Relaxed structures: Zn0.375Cd0.625Se/Hg0.125Zn0.5625Cd0.1875Mg0.125Se0.75Te0.25 on InP(001)

Each layer is strained to the substrate's lattice, and an alloy is one quasirandom cell.

Bulk Hg0.125Zn0.5625Cd0.1875Mg0.125Se0.75Te0.25, strained in its (001) plane (3 Cd, 2 Hg, 2 Mg, 12 Se, 4 Te and 9 Zn atoms), relaxed in r2SCAN+rVV10:
32
Lattice="8.3226 0 0 0 8.3226 0 0 0 12.0279" pbc="T T T"
Cd 4.238 4.099 0.716
Zn 4.145 0.034 0.836
Zn 8.268 4.127 0.796
Zn 0.011 0.024 0.862
Se 2.101 0.014 2.241
Se 6.224 0.105 2.161
Se 6.333 4.056 2.303
Te 2.024 4.147 2.378
Mg 6.116 6.289 3.555
Zn 6.259 2.019 3.693
Zn 2.167 6.385 3.743
Zn 2.09 1.937 3.795
Se 4.202 1.99 5.111
Se 8.296 1.956 5.094
Se 4.139 6.316 5.2
Te 0.001 6.386 5.161
Zn 4.2 0.028 6.616
Mg 4.229 4.12 6.578
Zn 8.231 0.137 6.713
Hg 0.033 4.093 6.703
Se 6.206 0.017 8.047
Te 2.061 0.103 8.187
Se 6.17 4.168 8.239
Te 2.184 4.058 8.426
Hg 6.277 2.024 9.801
Cd 6.269 6.319 9.754
Zn 2.049 1.996 9.987
Cd 2.03 6.322 10
Se 4.082 1.913 11.321
Se 0.067 2.048 11.442
Se 4.226 6.381 11.438
Se 8.235 6.261 11.552

A superlattice of the two layers (19 Cd, 2 Hg, 3 Mg, 42 Se, 6 Te and 24 Zn atoms), relaxed in r2SCAN:
96
Lattice="8.3226 0 0 0 8.3226 0 0 0 36.0675" pbc="T T T"
Cd 4.164 0.067 0.728
Cd 4.138 4.095 0.674
Zn 8.3 0.157 0.808
Cd 0.006 4.01 0.769
Se 1.977 0.163 2.236
Se 6.329 0.148 2.258
Se 6.205 4.027 2.341
Se 2.102 4.031 2.364
Cd 2.028 6.295 3.714
Cd 6.279 6.271 3.723
Zn 2.054 2.053 3.811
Zn 6.26 2.058 3.807
Se 4.158 1.966 5.133
Se 8.317 2.087 5.227
Se 4.152 6.356 5.264
Se 8.318 6.24 5.383
Zn 8.311 0.034 6.65
Zn 4.152 0.031 6.654
Cd 4.157 4.127 6.67
Zn 8.316 4.13 6.669
Se 2.07 0.015 8
Se 6.236 0.015 8.002
Se 1.957 4.167 8.134
Se 6.358 4.167 8.138
Cd 2.038 2.044 9.68
Cd 6.289 2.042 9.685
Cd 2.04 6.299 9.697
Cd 6.288 6.301 9.7
Se 4.162 2.084 11.224
Se 4.164 6.236 11.277
Se 0.006 1.967 11.351
Se 0.006 6.362 11.403
Zn 0.026 0.032 12.847
Cd 0.003 4.139 12.849
Cd 4.16 0.026 12.862
Cd 4.174 4.129 12.876
Se 1.967 0.09 14.347
Se 6.38 0.096 14.311
Se 2.078 4.062 14.481
Se 6.261 4.053 14.493
Zn 2.027 2.038 15.86
Zn 6.324 2.006 15.857
Cd 2.03 6.279 15.909
Cd 6.312 6.303 15.875
Se 4.174 1.913 17.114
Se 0.013 2.045 17.334
Se 4.184 6.366 17.408
Se 8.316 6.235 17.581
Cd 4.244 4.041 18.652
Zn 0.026 0.045 18.836
Zn 4.156 0.087 18.753
Zn 8.276 4.072 18.793
Se 6.22 0.098 20.125
Se 2.128 0.05 20.199
Se 6.323 4.034 20.274
Te 2.05 4.122 20.346
Mg 6.096 6.27 21.513
Zn 6.261 2.002 21.676
Zn 2.175 6.39 21.672
Zn 2.102 1.938 21.79
Se 4.214 2 23.11
Se 8.301 1.956 23.081
Te 0.003 6.384 23.104
Se 4.134 6.321 23.164
Zn 4.206 0.029 24.598
Mg 4.26 4.142 24.563
Zn 8.234 0.119 24.687
Hg 0.056 4.109 24.681
Se 6.209 0.013 26.033
Te 2.065 0.094 26.173
Se 6.19 4.174 26.227
Te 2.208 4.062 26.41
Hg 6.258 2.026 27.794
Cd 6.254 6.323 27.753
Zn 2.053 1.996 27.972
Cd 2.041 6.319 28.002
Se 4.075 1.916 29.347
Se 0.06 2.045 29.432
Se 8.23 6.268 29.537
Se 4.227 6.382 29.459
Cd 4.228 4.106 30.785
Zn 8.251 4.132 30.802
Zn 4.148 0.032 30.901
Zn 8.313 0.024 30.892
Se 6.231 0.083 32.243
Se 2.074 0.002 32.288
Se 6.348 4.068 32.346
Te 1.981 4.166 32.405
Zn 6.278 2.037 33.74
Mg 6.152 6.264 33.665
Zn 2.045 1.95 33.802
Zn 2.099 6.381 33.814
Se 4.177 2.054 35.059
Se 8.305 1.944 35.188
Se 4.113 6.268 35.207
Te 8.321 6.361 35.36
